Relaxed structures from a DFT study of EtSH adsorbed on bare monoclinic WO3(001)

They can include metastable forms and reference structures, such as a clean host or a free molecule. Learned potentials proposed many of the starting structures, and made any amorphous part.

A slab (C2H6O96SW32), relaxed in r2SCAN+rVV10 with the first 64 atoms held:
137
Lattice="10.4162 0 0 -0.0416 10.4161 0 0 0 37" pbc="T T F"
O 4.424 1.112 5
O 9.318 1.441 5.007
O 9.612 6.32 5
O 4.089 6.649 5.007
W 4.149 1.048 6.661
W 9.277 1.123 6.662
O 8.126 4.812 6.746
O 2.88 4.854 6.699
W 4.048 6.331 6.662
W 9.336 6.256 6.661
O 2.897 10.02 6.746
O 8.067 10.062 6.699
O 2.665 2.281 6.782
O 5.561 5.127 6.781
O 7.852 7.489 6.782
O 0.332 10.335 6.781
O 7.856 2.3 7.171
O 0.109 2.528 7.24
O 5.28 2.561 7.194
O 0.368 5.108 7.168
O 2.628 7.508 7.171
O 5.297 7.737 7.24
O 0.051 7.769 7.194
O 5.555 10.316 7.168
W 1.564 3.659 7.407
W 6.673 3.763 7.408
W 6.751 8.867 7.407
W 1.444 8.971 7.408
O 9.296 0.739 8.964
O 3.805 1.02 8.976
O 4.067 5.947 8.964
O 8.992 6.228 8.976
O 1.916 3.687 9.095
O 6.723 4.072 9.104
O 7.103 8.895 9.095
O 1.494 9.28 9.104
W 4.215 0.994 10.665
W 9.344 1.102 10.664
O 0.459 2.131 10.727
O 5.624 2.179 10.667
O 8.207 2.538 10.728
O 0.05 4.708 10.725
W 9.402 6.202 10.665
W 4.115 6.31 10.664
O 5.646 7.339 10.727
O 0.395 7.387 10.667
O 2.978 7.746 10.728
O 5.237 9.916 10.725
O 3.039 2.491 11.233
O 5.211 4.751 11.222
O 2.626 5.152 11.223
O 8.226 7.699 11.233
O -0.018 9.959 11.222
O 7.813 10.36 11.223
W 1.601 3.622 11.293
W 6.707 3.693 11.293
O 7.883 5.107 11.284
W 6.788 8.83 11.293
W 1.478 8.902 11.293
O 2.654 10.315 11.284
O 4.554 1.029 12.857
O 9.432 1.367 12.868
O 9.741 6.237 12.857
O 4.203 6.575 12.868
O 6.742 3.249 12.977
O 1.202 3.587 12.988
O 1.513 8.457 12.976
O 6.393 8.793 12.989
W 9.471 0.914 14.548
W 4.152 0.987 14.548
W 4.241 6.123 14.548
O 2.72 2.127 14.604
O 3.071 4.714 14.551
O 8.327 4.67 14.619
O 5.749 5.083 14.613
W 9.347 6.194 14.562
O 7.918 7.339 14.638
O 3.098 9.874 14.601
O 8.254 9.924 14.552
O 0.52 10.29 14.61
O 7.971 2.079 15.117
O 5.294 2.492 15.117
O 0.499 5.124 15.109
O 2.746 7.289 15.12
O 0.076 7.702 15.125
O 5.675 10.337 15.101
O 0.134 2.44 15.185
W 6.826 3.506 15.17
W 1.543 3.616 15.174
O 5.322 7.65 15.178
W 1.602 8.718 15.176
W 6.725 8.831 15.176
O 9.469 0.516 16.72
O 3.831 0.918 16.73
O 4.239 5.744 16.73
O 9.085 6.123 16.776
O 1.974 3.593 16.861
O 6.871 3.875 16.871
O 7.11 8.839 16.872
O 1.668 9.108 16.873
W 9.528 0.838 18.414
W 4.196 0.973 18.415
W 4.293 6.043 18.428
O 5.674 2.066 18.543
W 9.42 6.184 18.488
O 0.464 7.308 18.546
O 0.512 2.025 18.626
O 8.353 2.32 18.634
O 0.172 4.677 18.628
O 5.666 7.253 18.668
O 3.114 7.538 18.658
O 5.324 9.919 18.701
O 3.128 2.356 19.05
O 5.373 4.667 19.048
O 8.264 7.585 18.966
W 6.924 3.476 19.127
O 2.812 5.033 19.1
O 8.037 4.962 19.092
W 1.708 8.705 19.146
O 0.144 9.879 19.057
O 2.827 10.208 19.144
O 7.998 10.25 19.093
W 1.611 3.575 19.152
W 6.8 8.799 19.16
O 6.875 3.143 20.788
O 1.319 3.492 20.814
O 1.643 8.378 20.806
O 6.581 8.698 20.837
S 9.816 6.237 21.268
H 7.414 6.264 21.265
H 9.794 7.577 21.382
H 8.101 4.831 22.03
C 8.164 5.917 21.975
C 7.998 6.565 23.334
H 8.043 7.652 23.256
H 7.021 6.301 23.743
H 8.766 6.232 24.032

A slab (C2H6O96SW32), relaxed in r2SCAN+rVV10 with the first 64 atoms held:
137
Lattice="10.4162 0 0 -0.0416 10.4161 0 0 0 37" pbc="T T F"
O 4.424 1.112 5
O 9.318 1.441 5.007
O 9.612 6.32 5
O 4.089 6.649 5.007
W 4.149 1.048 6.661
W 9.277 1.123 6.662
O 8.126 4.812 6.746
O 2.88 4.854 6.699
W 4.048 6.331 6.662
W 9.336 6.256 6.661
O 2.897 10.02 6.746
O 8.067 10.062 6.699
O 2.665 2.281 6.782
O 5.561 5.127 6.781
O 7.852 7.489 6.782
O 0.332 10.335 6.781
O 7.856 2.3 7.171
O 0.109 2.528 7.24
O 5.28 2.561 7.194
O 0.368 5.108 7.168
O 2.628 7.508 7.171
O 5.297 7.737 7.24
O 0.051 7.769 7.194
O 5.555 10.316 7.168
W 1.564 3.659 7.407
W 6.673 3.763 7.408
W 6.751 8.867 7.407
W 1.444 8.971 7.408
O 9.296 0.739 8.964
O 3.805 1.02 8.976
O 4.067 5.947 8.964
O 8.992 6.228 8.976
O 1.916 3.687 9.095
O 6.723 4.072 9.104
O 7.103 8.895 9.095
O 1.494 9.28 9.104
W 4.215 0.994 10.665
W 9.344 1.102 10.664
O 0.459 2.131 10.727
O 5.624 2.179 10.667
O 8.207 2.538 10.728
O 0.05 4.708 10.725
W 9.402 6.202 10.665
W 4.115 6.31 10.664
O 5.646 7.339 10.727
O 0.395 7.387 10.667
O 2.978 7.746 10.728
O 5.237 9.916 10.725
O 3.039 2.491 11.233
O 5.211 4.751 11.222
O 2.626 5.152 11.223
O 8.226 7.699 11.233
O -0.018 9.959 11.222
O 7.813 10.36 11.223
W 1.601 3.622 11.293
W 6.707 3.693 11.293
O 7.883 5.107 11.284
W 6.788 8.83 11.293
W 1.478 8.902 11.293
O 2.654 10.315 11.284
O 4.554 1.029 12.857
O 9.432 1.367 12.868
O 9.741 6.237 12.857
O 4.203 6.575 12.868
O 6.743 3.246 12.976
O 1.203 3.588 12.988
O 1.512 8.454 12.975
O 6.394 8.793 12.989
W 9.473 0.913 14.547
W 4.151 0.984 14.547
W 4.244 6.12 14.547
O 2.721 2.129 14.601
O 3.071 4.713 14.552
O 8.33 4.667 14.613
O 5.751 5.081 14.603
W 9.348 6.191 14.562
O 7.92 7.336 14.643
O 3.097 9.873 14.592
O 8.254 9.924 14.555
O 0.519 10.288 14.603
O 7.973 2.078 15.121
O 5.297 2.49 15.121
O 0.5 5.122 15.111
O 2.748 7.288 15.122
O 0.077 7.698 15.128
O 5.672 10.335 15.103
O 0.135 2.438 15.182
W 6.828 3.504 15.168
W 1.544 3.615 15.175
O 5.325 7.647 15.178
W 1.603 8.714 15.172
W 6.726 8.83 15.177
O 9.483 0.515 16.725
O 3.813 0.914 16.722
O 4.251 5.732 16.72
O 9.085 6.107 16.785
O 1.969 3.587 16.865
O 6.88 3.89 16.865
O 7.112 8.84 16.872
O 1.669 9.117 16.865
W 9.527 0.831 18.42
W 4.197 0.98 18.403
W 4.292 6.044 18.416
O 5.67 2.079 18.491
W 9.417 6.191 18.498
O 0.464 7.31 18.53
O 8.355 2.318 18.615
O 0.179 4.679 18.641
O 3.114 7.537 18.616
O 0.512 2.025 18.661
O 5.663 7.259 18.664
O 5.33 9.932 18.695
O 5.381 4.675 19.042
O 8.258 7.58 18.969
O 3.131 2.356 19.058
W 6.923 3.476 19.109
O 2.817 5.034 19.088
O 8.049 4.954 19.122
W 1.715 8.706 19.135
O 0.154 9.878 19.06
O 2.833 10.207 19.136
O 8.004 10.245 19.096
W 1.609 3.573 19.153
W 6.792 8.797 19.164
O 6.843 3.092 20.758
O 1.337 3.537 20.826
O 1.69 8.352 20.789
O 6.558 8.703 20.836
S 9.861 6.416 21.266
H 0.628 5.783 21.351
H 6.979 5.945 21.354
H 8.853 4.244 21.547
C 8.847 5.165 22.125
C 7.446 5.715 22.313
H 6.829 4.971 22.816
H 7.455 6.629 22.908
H 9.335 4.985 23.082

A slab (C2H6O96SW32), relaxed in r2SCAN+rVV10 with the first 64 atoms held:
137
Lattice="10.4162 0 0 -0.0416 10.4161 0 0 0 37" pbc="T T F"
O 4.424 1.112 5
O 9.318 1.441 5.007
O 9.612 6.32 5
O 4.089 6.649 5.007
W 4.149 1.048 6.661
W 9.277 1.123 6.662
O 8.126 4.812 6.746
O 2.88 4.854 6.699
W 4.048 6.331 6.662
W 9.336 6.256 6.661
O 2.897 10.02 6.746
O 8.067 10.062 6.699
O 2.665 2.281 6.782
O 5.561 5.127 6.781
O 7.852 7.489 6.782
O 0.332 10.335 6.781
O 7.856 2.3 7.171
O 0.109 2.528 7.24
O 5.28 2.561 7.194
O 0.368 5.108 7.168
O 2.628 7.508 7.171
O 5.297 7.737 7.24
O 0.051 7.769 7.194
O 5.555 10.316 7.168
W 1.564 3.659 7.407
W 6.673 3.763 7.408
W 6.751 8.867 7.407
W 1.444 8.971 7.408
O 9.296 0.739 8.964
O 3.805 1.02 8.976
O 4.067 5.947 8.964
O 8.992 6.228 8.976
O 1.916 3.687 9.095
O 6.723 4.072 9.104
O 7.103 8.895 9.095
O 1.494 9.28 9.104
W 4.215 0.994 10.665
W 9.344 1.102 10.664
O 0.459 2.131 10.727
O 5.624 2.179 10.667
O 8.207 2.538 10.728
O 0.05 4.708 10.725
W 9.402 6.202 10.665
W 4.115 6.31 10.664
O 5.646 7.339 10.727
O 0.395 7.387 10.667
O 2.978 7.746 10.728
O 5.237 9.916 10.725
O 3.039 2.491 11.233
O 5.211 4.751 11.222
O 2.626 5.152 11.223
O 8.226 7.699 11.233
O -0.018 9.959 11.222
O 7.813 10.36 11.223
W 1.601 3.622 11.293
W 6.707 3.693 11.293
O 7.883 5.107 11.284
W 6.788 8.83 11.293
W 1.478 8.902 11.293
O 2.654 10.315 11.284
O 4.554 1.029 12.857
O 9.432 1.367 12.868
O 9.741 6.237 12.857
O 4.203 6.575 12.868
O 6.742 3.254 12.977
O 1.198 3.592 12.987
O 1.51 8.462 12.977
O 6.388 8.8 12.988
W 4.149 0.995 14.55
O 3.059 4.721 14.548
W 4.234 6.126 14.549
W 9.463 0.921 14.55
O 2.72 2.136 14.603
O 8.32 4.677 14.624
O 5.741 5.082 14.621
W 9.339 6.203 14.552
O 7.91 7.345 14.607
O 3.091 9.884 14.615
O 8.247 9.931 14.555
O 0.509 10.291 14.624
O 7.97 2.087 15.117
O 5.296 2.493 15.118
O 0.483 5.128 15.121
O 2.743 7.295 15.118
O 0.069 7.7 15.124
O 5.668 10.334 15.121
O 0.131 2.442 15.183
W 6.823 3.514 15.184
W 1.535 3.624 15.177
O 5.321 7.647 15.184
W 1.596 8.723 15.18
W 6.722 8.832 15.177
O 9.448 0.54 16.743
O 3.826 0.954 16.739
O 4.221 5.728 16.725
O 9.02 6.153 16.753
O 1.955 3.6 16.865
O 6.873 3.872 16.885
O 7.145 8.809 16.865
O 1.654 9.098 16.878
W 9.503 0.842 18.441
W 4.179 0.969 18.427
W 4.274 6.05 18.419
W 9.372 6.178 18.442
O 5.638 2.091 18.634
O 0.415 7.313 18.59
O 5.66 7.264 18.618
O 3.091 7.525 18.645
O 5.346 9.933 18.621
O 0.465 2.067 18.65
O 8.313 2.314 18.694
O 0.157 4.724 18.653
O 3.081 2.343 19.06
O 5.381 4.702 19.067
O 2.813 5.022 19.094
O 8.058 4.973 19.138
O 8.261 7.546 19.067
O 0.166 9.915 19.07
O 2.845 10.182 19.148
O 7.999 10.223 19.101
W 6.903 3.488 19.188
W 1.595 3.578 19.17
W 1.68 8.694 19.167
W 6.777 8.786 19.153
O 1.317 3.524 20.835
O 1.66 8.353 20.819
O 6.439 8.725 20.809
O 6.869 3.203 20.852
H 10.266 6.383 20.893
H 9.464 4.956 21.611
H 7.838 6.831 21.588
C 9.811 5.971 21.805
C 8.672 6.845 22.29
H 0.211 5.921 22.527
S 9.255 8.565 22.463
H 8.068 9.086 22.815
H 8.311 6.495 23.258
